Relaxed crystal structures

Mn2RuGe (F-43m), relaxed in r2SCAN:
{"group": "F-43m", "cell": {"a": 6.002}, "sites": [["Mn", "4a", 0, 0, 0], ["Mn", "4c", 0.25, 0.25, 0.25], ["Ru", "4b", 0.5, 0.5, 0.5], ["Ge", "4d", 0.75, 0.75, 0.75]]}

Mn2RuSi (F-43m), relaxed in r2SCAN:
{"group": "F-43m", "cell": {"a": 5.879}, "sites": [["Mn", "4a", 0, 0, 0], ["Mn", "4c", 0.25, 0.25, 0.25], ["Ru", "4b", 0.5, 0.5, 0.5], ["Si", "4d", 0.75, 0.75, 0.75]]}

Mn2RuAl (F-43m), relaxed in r2SCAN:
{"group": "F-43m", "cell": {"a": 6.054}, "sites": [["Mn", "4a", 0, 0, 0], ["Mn", "4c", 0.25, 0.25, 0.25], ["Ru", "4b", 0.5, 0.5, 0.5], ["Al", "4d", 0.75, 0.75, 0.75]]}
